Relaxed point defects in HfTa5C6 (C2/m)

Each is one defect in a periodic cell, named by the atoms that it adds and removes. Nearby atoms may have rearranged, and its site needn't be the most stable one. Unless it was free, the lattice is the bulk crystal's, which may come from another functional.

Pt in place of one Hf atom (C36Hf5PtTa30), relaxed in r2SCAN:
72
Lattice="3.6699 0 -10.3605 10.0776 -4.76 -5.1735 -20.1552 0 10.347" pbc="T T T"
C 1.849 -3.148 -9.052
C 4.581 -1.585 -9.062
C 1.837 0 -9.07
C 7.338 -3.156 -9.037
Ta 0.013 -3.166 -7.772
Ta 2.754 -1.579 -7.777
Ta 5.521 -3.23 -7.742
Ta -0.041 0 -7.73
C -1.839 -3.161 -6.504
C 3.664 -3.157 -6.499
C 0.914 -1.597 -6.501
C -1.809 0 -6.484
Ta -3.667 -3.183 -5.168
Ta 1.835 -3.153 -5.18
Ta 7.337 -3.183 -5.193
Ta -0.913 -1.602 -5.169
Ta 4.583 -1.602 -5.191
Hf -3.655 0 -5.195
Hf 1.835 0 -5.18
C -5.497 -3.175 -3.888
C 0.006 -3.157 -3.861
C 5.509 -3.161 -3.856
C -8.228 -1.612 -3.878
C -2.739 -1.604 -3.863
C 2.756 -1.597 -3.859
C -5.501 0 -3.888
C -0.013 0 -3.87
Ta -7.324 -3.181 -2.603
Ta -1.851 -3.23 -2.619
Ta 3.657 -3.166 -2.589
Ta -10.064 -1.594 -2.598
Ta 0.916 -1.579 -2.584
Ta -4.557 -1.53 -2.568
Ta -7.316 0 -2.582
Ta -1.827 0 -2.603
C -9.164 -3.163 -1.328
C -3.668 -3.156 -1.324
C 1.821 -3.148 -1.309
C -11.917 -1.599 -1.331
C -6.414 -1.603 -1.326
C -0.911 -1.585 -1.299
C -9.136 0 -1.312
C -3.64 0 -1.297
Ta -10.991 -3.158 0.004
Ta -5.494 -3.158 -0.018
Ta 0 -3.199 0
Ta -13.745 -1.577 0.006
Ta -8.243 -1.607 -0.007
Ta -2.741 -1.577 -0.019
Hf -10.983 0 -0.023
Hf -5.503 0 0.009
Pt 0 0 0
C -7.321 -3.163 1.314
C -10.071 -1.603 1.312
C -4.569 -1.599 1.317
C -12.845 0 1.283
C -7.349 0 1.298
Ta -9.161 -3.181 2.589
Ta -6.421 -1.594 2.585
Ta -11.928 -1.53 2.555
Ta -14.658 0 2.589
Ta -9.169 0 2.568
C -13.746 -1.604 3.85
C -10.988 -3.175 3.875
C -8.257 -1.612 3.865
C -16.472 0 3.857
C -10.984 0 3.874
Ta -10.078 -1.561 5.174
Hf -12.83 0 5.181
C -14.676 0 6.47
Ta -16.444 0 7.717
C -18.322 0 9.057

Pt in place of one Ta atom (C36Hf6PtTa29), relaxed in r2SCAN:
72
Lattice="3.6699 0 -10.3605 10.0776 -4.76 -5.1735 -20.1552 0 10.347" pbc="T T T"
Ta 10.075 -4.75 -12.975
C 8.272 -4.755 -11.647
Ta 9.11 -3.172 -10.298
C 10.066 -4.757 -9.064
C 1.839 -3.155 -9.055
C 1.802 -0.008 -9.056
C 7.336 -3.159 -9.041
C 4.59 -1.595 -9.042
Ta 2.752 -4.71 -7.77
Ta -0.007 -3.176 -7.762
Ta 5.512 -3.176 -7.779
Ta 2.752 -1.616 -7.77
C -1.832 -3.159 -6.499
C 3.666 -3.155 -6.486
C 0.915 -1.595 -6.499
Hf -6.418 -4.743 -5.155
Hf 4.591 -4.744 -5.168
Ta -3.606 -3.172 -5.243
Ta 1.837 -3.171 -5.154
Ta 7.322 -3.176 -5.207
Ta -0.906 -1.564 -5.182
Hf -3.667 -0.005 -5.183
Ta 4.597 -1.643 -5.144
C -2.767 -4.755 -3.894
C 0.012 -3.155 -3.869
C 5.505 -3.163 -3.863
C -5.468 -3.136 -3.871
C -8.217 -1.611 -3.857
C -2.735 -1.609 -3.877
C 2.755 -1.596 -3.87
C -5.512 -0.001 -3.885
Ta -4.57 -4.75 -2.566
Pt -7.325 -3.2 -2.597
Ta -1.817 -3.191 -2.608
Ta 3.652 -3.191 -2.573
Ta -10.086 -1.579 -2.603
Ta -4.565 -1.579 -2.591
Ta 0.917 -1.565 -2.59
Ta -1.831 -0.019 -2.573
C -3.67 -3.163 -1.317
C 1.823 -3.155 -1.311
C -9.182 -3.136 -1.323
C -11.916 -1.609 -1.317
C -6.433 -1.611 -1.336
C -0.92 -1.596 -1.31
C -9.138 -0.001 -1.309
C -3.647 -0.006 -1.295
Hf -8.232 -4.743 -0.039
Hf -2.757 -4.744 -0.012
Ta -5.487 -3.176 0.026
Ta -0.002 -3.171 -0.026
Ta -13.744 -1.564 -0.012
Ta -8.255 -1.574 -0.001
Ta -2.762 -1.643 -0.036
Hf -10.984 -0.005 -0.011
C -7.325 -3.157 1.297
C -10.07 -1.608 1.301
C -4.57 -1.597 1.306
C -7.343 -0.001 1.287
Ta -9.16 -3.194 2.583
Ta -11.9 -1.572 2.592
Ta -6.42 -1.572 2.574
Ta -9.16 -0.027 2.583
C -8.232 -4.757 3.884
C -10.995 -3.157 3.87
C -13.75 -1.597 3.86
C -8.251 -1.608 3.866
C -16.452 -0.008 3.862
C -10.977 -0.001 3.879
Ta -10.066 -1.574 5.167
C -14.674 -0.006 6.461
Ta -16.489 -0.019 7.74

Pt in place of one C atom (C35Hf6PtTa30), relaxed in r2SCAN:
72
Lattice="3.6699 0 -10.3605 10.0776 -4.76 -5.1735 -20.1552 0 10.347" pbc="T T T"
C 8.276 -4.757 -11.653
Hf 6.427 -4.745 -10.38
Ta 9.164 -3.175 -10.361
C 4.579 -4.751 -9.072
C 1.824 -3.116 -9.093
C 4.605 -1.596 -9.055
C 1.794 -0.048 -9.115
C 7.34 -3.149 -9.045
Ta 2.672 -4.557 -7.882
Ta 8.259 -4.742 -7.775
Ta 5.48 -3.19 -7.773
Ta 2.795 -1.574 -7.775
Ta -0.005 -3.168 -7.738
Ta -0.008 -0.021 -7.74
C 0.937 -4.749 -6.461
C 6.445 -4.749 -6.492
C -1.829 -3.154 -6.492
C 3.663 -3.143 -6.49
C 0.92 -1.601 -6.485
Hf -0.921 -4.746 -5.18
Ta -3.651 -3.176 -5.211
Ta 1.851 -3.179 -5.189
Ta -0.922 -1.58 -5.155
Ta 4.558 -1.589 -5.171
Hf 4.662 -4.628 -5.071
Ta -6.417 -1.586 -5.131
C 2.73 -4.746 -3.857
C -5.471 -3.163 -3.889
C 0.023 -3.148 -3.863
C -8.233 -1.601 -3.885
C -2.674 -1.595 -3.916
C 2.754 -1.598 -3.857
C -0.001 0 -3.88
C 5.525 -3.129 -3.831
Ta -7.439 -3.364 -2.741
Ta -4.364 -1.567 -2.734
Ta -4.594 -4.738 -2.593
Ta 0.912 -4.747 -2.569
Ta -1.826 -3.185 -2.597
Ta 3.646 -3.18 -2.561
Ta -10.032 -1.572 -2.604
Ta 0.943 -1.574 -2.611
C -0.894 -4.758 -1.299
C -9.173 -3.167 -1.309
C -3.657 -3.166 -1.326
C 1.826 -3.144 -1.309
C -11.917 -1.604 -1.31
Pt -6.437 -1.632 -1.334
C -0.913 -1.601 -1.334
Hf -8.221 -4.739 -0.01
Ta 0.017 -3.172 -0.037
Ta -13.746 -1.583 0.025
Ta -2.765 -1.594 0.017
Hf 0.015 -0.007 -0.031
Ta -5.386 -3.332 0.15
Ta -8.419 -1.57 0.188
C -7.317 -3.161 1.334
C -10.128 -1.593 1.346
C -4.57 -1.601 1.325
C -12.844 0 1.289
Ta -9.171 -3.187 2.605
Ta -11.881 -1.577 2.57
Ta -6.394 -1.578 2.564
C -13.753 -1.603 3.845
C -10.998 -3.153 3.861
C -8.253 -1.601 3.864
C -16.466 -0.001 3.873
Ta -12.81 -3.165 5.113
Hf -12.812 -0.017 5.141
C -14.641 -0.047 6.514
Ta -16.499 -0.004 7.786
C -18.297 -0.007 9.052
